Relaxed structures from a DFT study of CO adsorbed on bare rutile SnO2(110)

They can include metastable forms and reference structures, such as a clean host or a free molecule. Learned potentials proposed many of the starting structures, and made any amorphous part.

A slab (CO97Sn48), relaxed in r2SCAN+rVV10 with the first 72 atoms held:
146
Lattice="11.7086 0 0 4.0184 10.9974 0 0 0 30" pbc="T T F"
O 7.163 0.916 5
O 9.784 2.749 5
O 12.405 4.582 5
O 3.318 6.415 5
O 5.939 8.248 5
O 8.56 10.081 5
Sn 5.852 0 6.164
Sn 8.473 1.833 6.164
Sn 11.095 3.666 6.164
Sn 13.716 5.498 6.164
Sn 4.628 7.331 6.164
Sn 7.25 9.164 6.164
O 9.682 0.104 6.285
O 4.644 1.728 6.286
O 12.303 1.937 6.285
O 7.265 3.561 6.286
O 3.216 3.77 6.285
O 9.886 5.394 6.286
O 5.837 5.603 6.285
O 12.507 7.226 6.286
O 8.458 7.436 6.285
O 3.42 9.059 6.286
O 11.079 9.269 6.285
O 6.041 10.892 6.286
Sn 11.706 0 6.57
Sn 2.619 1.833 6.57
Sn 5.24 3.666 6.57
Sn 7.861 5.498 6.57
Sn 10.482 7.331 6.57
Sn 13.104 9.164 6.57
O 7.163 0.916 7.616
O 9.784 2.749 7.616
O 12.405 4.582 7.616
O 3.318 6.415 7.616
O 5.939 8.248 7.616
O 8.56 10.08 7.616
O 11.706 0 8.556
O 2.619 1.833 8.556
O 5.24 3.666 8.556
O 7.861 5.499 8.556
O 10.482 7.332 8.556
O 13.103 9.165 8.556
Sn 7.163 0.916 9.634
Sn 9.784 2.749 9.634
Sn 12.405 4.582 9.634
Sn 3.317 6.415 9.634
Sn 5.939 8.248 9.634
Sn 8.56 10.081 9.634
O 9.226 0.756 9.745
O 5.099 1.077 9.744
O 11.848 2.589 9.745
O 7.72 2.91 9.744
O 2.76 4.421 9.745
O 10.341 4.743 9.744
O 5.381 6.254 9.745
O 12.962 6.576 9.744
O 8.002 8.087 9.745
O 3.875 8.409 9.744
O 10.623 9.92 9.745
O 6.496 10.242 9.744
Sn 1.308 0.916 9.898
Sn 3.929 2.749 9.898
Sn 6.551 4.582 9.898
Sn 9.172 6.415 9.898
Sn 11.793 8.248 9.898
Sn 14.414 10.081 9.898
O 11.706 0 11.166
O 2.619 1.833 11.166
O 5.24 3.666 11.166
O 7.861 5.498 11.166
O 10.482 7.331 11.166
O 13.104 9.164 11.166
O 7.172 0.91 11.734
O 9.802 2.723 11.733
O 12.42 4.557 11.731
O 3.314 6.427 11.734
O 5.919 8.275 11.733
O 8.54 10.105 11.731
Sn 5.856 0 13.001
Sn 8.47 1.834 13.007
Sn 11.094 3.666 13
Sn 13.716 5.503 13.001
Sn 4.628 7.329 13.007
Sn 7.25 9.165 13
O 12.535 7.163 13.143
O 11.029 9.318 13.141
O 9.645 0.151 13.208
O 4.69 1.68 13.17
Sn 2.639 1.847 13.224
O 12.273 1.979 13.248
O 7.31 3.508 13.155
Sn 5.253 3.676 13.242
O 3.186 3.831 13.169
O 9.924 5.335 13.159
O 5.802 5.664 13.154
O 8.415 7.493 13.157
O 3.45 9.01 13.209
Sn 13.082 9.15 13.21
O 6.069 10.851 13.249
Sn 15.715 10.991 13.228
Sn 7.864 5.501 13.257
Sn 10.474 7.326 13.259
O 9.787 2.742 14.35
O 12.409 4.584 14.345
O 5.933 8.253 14.35
O 8.563 10.084 14.345
O 7.17 0.907 14.37
O 3.312 6.426 14.37
O 13.01 9.1 15.232
O 2.707 1.895 15.295
O 5.28 3.695 15.273
O 7.869 5.505 15.291
O 10.462 7.319 15.297
O 15.662 10.955 15.38
Sn 9.784 2.761 16.336
Sn 12.403 4.594 16.331
Sn 5.949 8.245 16.336
Sn 8.57 10.076 16.331
Sn 7.163 0.918 16.369
Sn 3.319 6.416 16.369
Sn 1.347 0.943 16.464
O 11.841 2.61 16.547
O 6.514 10.228 16.548
O 7.767 2.847 16.631
O 5.338 6.321 16.633
O 13.001 6.523 16.639
O 10.587 9.975 16.641
Sn 14.252 9.968 16.551
O 9.25 0.794 16.694
O 5.107 1.034 16.658
Sn 4.026 2.818 16.692
O 2.723 4.444 16.659
O 10.393 4.674 16.66
O 7.955 8.16 16.662
O 3.918 8.418 16.693
Sn 6.58 4.603 16.752
Sn 9.159 6.406 16.757
Sn 11.728 8.203 16.769
O 2.59 1.813 17.912
O 5.266 3.683 17.925
O 7.865 5.501 17.934
O 13.088 9.153 17.889
O 10.45 7.308 17.95
O 0.827 0.582 18.433
C 1.817 1.278 18.985
O 2.069 1.461 20.128

A slab (CO97Sn48), relaxed in r2SCAN+rVV10 with the first 72 atoms held:
146
Lattice="11.7086 0 0 4.0184 10.9974 0 0 0 30" pbc="T T F"
O 7.163 0.916 5
O 9.784 2.749 5
O 12.405 4.582 5
O 3.318 6.415 5
O 5.939 8.248 5
O 8.56 10.081 5
Sn 5.852 0 6.164
Sn 8.473 1.833 6.164
Sn 11.095 3.666 6.164
Sn 13.716 5.498 6.164
Sn 4.628 7.331 6.164
Sn 7.25 9.164 6.164
O 9.682 0.104 6.285
O 4.644 1.728 6.286
O 12.303 1.937 6.285
O 7.265 3.561 6.286
O 3.216 3.77 6.285
O 9.886 5.394 6.286
O 5.837 5.603 6.285
O 12.507 7.226 6.286
O 8.458 7.436 6.285
O 3.42 9.059 6.286
O 11.079 9.269 6.285
O 6.041 10.892 6.286
Sn 11.706 0 6.57
Sn 2.619 1.833 6.57
Sn 5.24 3.666 6.57
Sn 7.861 5.498 6.57
Sn 10.482 7.331 6.57
Sn 13.104 9.164 6.57
O 7.163 0.916 7.616
O 9.784 2.749 7.616
O 12.405 4.582 7.616
O 3.318 6.415 7.616
O 5.939 8.248 7.616
O 8.56 10.08 7.616
O 11.706 0 8.556
O 2.619 1.833 8.556
O 5.24 3.666 8.556
O 7.861 5.499 8.556
O 10.482 7.332 8.556
O 13.103 9.165 8.556
Sn 7.163 0.916 9.634
Sn 9.784 2.749 9.634
Sn 12.405 4.582 9.634
Sn 3.317 6.415 9.634
Sn 5.939 8.248 9.634
Sn 8.56 10.081 9.634
O 9.226 0.756 9.745
O 5.099 1.077 9.744
O 11.848 2.589 9.745
O 7.72 2.91 9.744
O 2.76 4.421 9.745
O 10.341 4.743 9.744
O 5.381 6.254 9.745
O 12.962 6.576 9.744
O 8.002 8.087 9.745
O 3.875 8.409 9.744
O 10.623 9.92 9.745
O 6.496 10.242 9.744
Sn 1.308 0.916 9.898
Sn 3.929 2.749 9.898
Sn 6.551 4.582 9.898
Sn 9.172 6.415 9.898
Sn 11.793 8.248 9.898
Sn 14.414 10.081 9.898
O 11.706 0 11.166
O 2.619 1.833 11.166
O 5.24 3.666 11.166
O 7.861 5.498 11.166
O 10.482 7.331 11.166
O 13.104 9.164 11.166
O 7.178 0.898 11.733
O 9.8 2.727 11.733
O 12.415 4.562 11.733
O 3.305 6.437 11.733
O 5.923 8.272 11.733
O 8.543 10.099 11.733
Sn 5.851 0 13.005
Sn 8.471 1.833 13
Sn 11.095 3.668 13.002
Sn 13.715 5.498 13.005
Sn 4.627 7.331 13
Sn 7.251 9.165 13.002
O 4.696 1.681 13.145
O 3.189 3.837 13.144
O 12.533 7.16 13.143
O 11.024 9.317 13.142
Sn 11.707 0.001 13.24
O 9.652 0.15 13.23
Sn 2.64 1.848 13.204
O 12.269 1.981 13.226
O 7.308 3.505 13.162
O 9.923 5.335 13.163
O 5.799 5.664 13.161
O 8.414 7.492 13.162
O 3.452 9.018 13.23
Sn 13.08 9.149 13.202
O 6.069 10.847 13.226
Sn 5.249 3.673 13.261
Sn 7.861 5.499 13.256
Sn 10.473 7.325 13.262
O 9.792 2.737 14.348
O 5.929 8.261 14.349
O 7.175 0.904 14.36
O 12.413 4.565 14.364
O 3.309 6.431 14.36
O 8.546 10.095 14.364
O 2.716 1.902 15.222
O 12.998 9.093 15.22
O 5.259 3.681 15.298
O 7.861 5.5 15.289
O 10.465 7.321 15.3
O 0.001 0.005 15.43
Sn 9.774 2.763 16.329
Sn 5.947 8.236 16.331
Sn 7.163 0.91 16.352
Sn 12.411 4.579 16.358
Sn 3.312 6.419 16.352
Sn 8.557 10.09 16.358
Sn 1.46 1.024 16.51
Sn 14.272 9.981 16.483
O 5.134 1.033 16.646
O 7.766 2.839 16.645
O 2.73 4.472 16.646
O 10.392 4.677 16.639
O 5.33 6.324 16.647
O 7.956 8.159 16.641
O 9.241 0.786 16.668
O 11.809 2.581 16.687
Sn 6.566 4.594 16.747
Sn 9.159 6.407 16.747
O 12.995 6.53 16.652
O 3.906 8.414 16.663
O 10.589 9.967 16.651
O 6.473 10.21 16.686
Sn 3.993 2.795 16.772
Sn 11.733 8.208 16.775
O 2.614 1.831 17.874
O 7.863 5.5 17.925
O 13.122 9.182 17.866
O 5.276 3.692 17.952
O 10.45 7.31 17.954
O 15.423 10.815 18.636
C 14.829 10.574 19.624
O 14.284 10.367 20.611

A slab (CO97Sn48), relaxed in r2SCAN+rVV10 with the first 72 atoms held:
146
Lattice="11.7086 0 0 4.0184 10.9974 0 0 0 30" pbc="T T F"
O 7.163 0.916 5
O 9.784 2.749 5
O 12.405 4.582 5
O 3.318 6.415 5
O 5.939 8.248 5
O 8.56 10.081 5
Sn 5.852 0 6.164
Sn 8.473 1.833 6.164
Sn 11.095 3.666 6.164
Sn 13.716 5.498 6.164
Sn 4.628 7.331 6.164
Sn 7.25 9.164 6.164
O 9.682 0.104 6.285
O 4.644 1.728 6.286
O 12.303 1.937 6.285
O 7.265 3.561 6.286
O 3.216 3.77 6.285
O 9.886 5.394 6.286
O 5.837 5.603 6.285
O 12.507 7.226 6.286
O 8.458 7.436 6.285
O 3.42 9.059 6.286
O 11.079 9.269 6.285
O 6.041 10.892 6.286
Sn 11.706 0 6.57
Sn 2.619 1.833 6.57
Sn 5.24 3.666 6.57
Sn 7.861 5.498 6.57
Sn 10.482 7.331 6.57
Sn 13.104 9.164 6.57
O 7.163 0.916 7.616
O 9.784 2.749 7.616
O 12.405 4.582 7.616
O 3.318 6.415 7.616
O 5.939 8.248 7.616
O 8.56 10.08 7.616
O 11.706 0 8.556
O 2.619 1.833 8.556
O 5.24 3.666 8.556
O 7.861 5.499 8.556
O 10.482 7.332 8.556
O 13.103 9.165 8.556
Sn 7.163 0.916 9.634
Sn 9.784 2.749 9.634
Sn 12.405 4.582 9.634
Sn 3.317 6.415 9.634
Sn 5.939 8.248 9.634
Sn 8.56 10.081 9.634
O 9.226 0.756 9.745
O 5.099 1.077 9.744
O 11.848 2.589 9.745
O 7.72 2.91 9.744
O 2.76 4.421 9.745
O 10.341 4.743 9.744
O 5.381 6.254 9.745
O 12.962 6.576 9.744
O 8.002 8.087 9.745
O 3.875 8.409 9.744
O 10.623 9.92 9.745
O 6.496 10.242 9.744
Sn 1.308 0.916 9.898
Sn 3.929 2.749 9.898
Sn 6.551 4.582 9.898
Sn 9.172 6.415 9.898
Sn 11.793 8.248 9.898
Sn 14.414 10.081 9.898
O 11.706 0 11.166
O 2.619 1.833 11.166
O 5.24 3.666 11.166
O 7.861 5.498 11.166
O 10.482 7.331 11.166
O 13.104 9.164 11.166
O 7.147 0.935 11.734
O 9.799 2.731 11.733
O 12.42 4.56 11.733
O 3.329 6.395 11.733
O 5.927 8.269 11.734
O 8.544 10.103 11.733
Sn 5.854 0.001 13.001
Sn 8.472 1.834 13.007
Sn 11.092 3.666 13.001
Sn 13.716 5.501 13.001
Sn 4.628 7.333 13.007
Sn 7.247 9.163 13.001
O 9.627 0.153 13.145
O 7.318 3.514 13.142
O 5.81 5.671 13.145
O 3.445 8.994 13.142
O 4.672 1.683 13.226
Sn 2.619 1.833 13.239
O 12.273 1.984 13.227
Sn 5.262 3.682 13.202
O 3.182 3.814 13.227
O 9.929 5.339 13.162
O 12.544 7.168 13.162
O 8.419 7.497 13.163
O 11.035 9.326 13.163
O 6.074 10.85 13.226
Sn 15.702 10.982 13.202
Sn 7.87 5.505 13.262
Sn 10.482 7.332 13.256
Sn 13.094 9.158 13.262
O 12.413 4.571 14.349
O 8.549 10.096 14.348
O 7.146 0.933 14.365
O 9.796 2.737 14.363
O 3.325 6.399 14.363
O 5.929 8.27 14.365
O 5.342 3.733 15.218
O 15.626 10.925 15.218
O 7.881 5.508 15.3
O 10.481 7.333 15.289
O 13.088 9.149 15.3
O 2.62 1.831 15.426
Sn 12.396 4.595 16.331
Sn 8.578 10.055 16.328
Sn 7.159 0.927 16.36
Sn 9.786 2.742 16.356
Sn 3.324 6.411 16.356
Sn 5.93 8.255 16.36
Sn 1.158 0.817 16.494
Sn 4.074 2.857 16.494
O 9.192 0.802 16.649
O 10.388 4.671 16.644
O 5.35 6.303 16.648
O 13.014 6.507 16.644
O 7.948 8.149 16.637
O 10.584 9.992 16.637
O 5.072 1.04 16.701
O 11.867 2.62 16.672
O 7.756 2.865 16.651
O 2.724 4.414 16.671
Sn 9.186 6.422 16.747
Sn 11.781 8.237 16.747
O 3.904 8.359 16.651
O 6.54 10.255 16.701
Sn 6.612 4.625 16.775
Sn 14.353 10.038 16.775
O 0.017 0.002 17.866
O 5.231 3.648 17.866
O 10.481 7.334 17.922
O 7.895 5.522 17.954
O 13.069 9.141 17.954
O 2.674 1.755 18.584
C 3.246 0.934 19.199
O 3.813 0.12 19.78
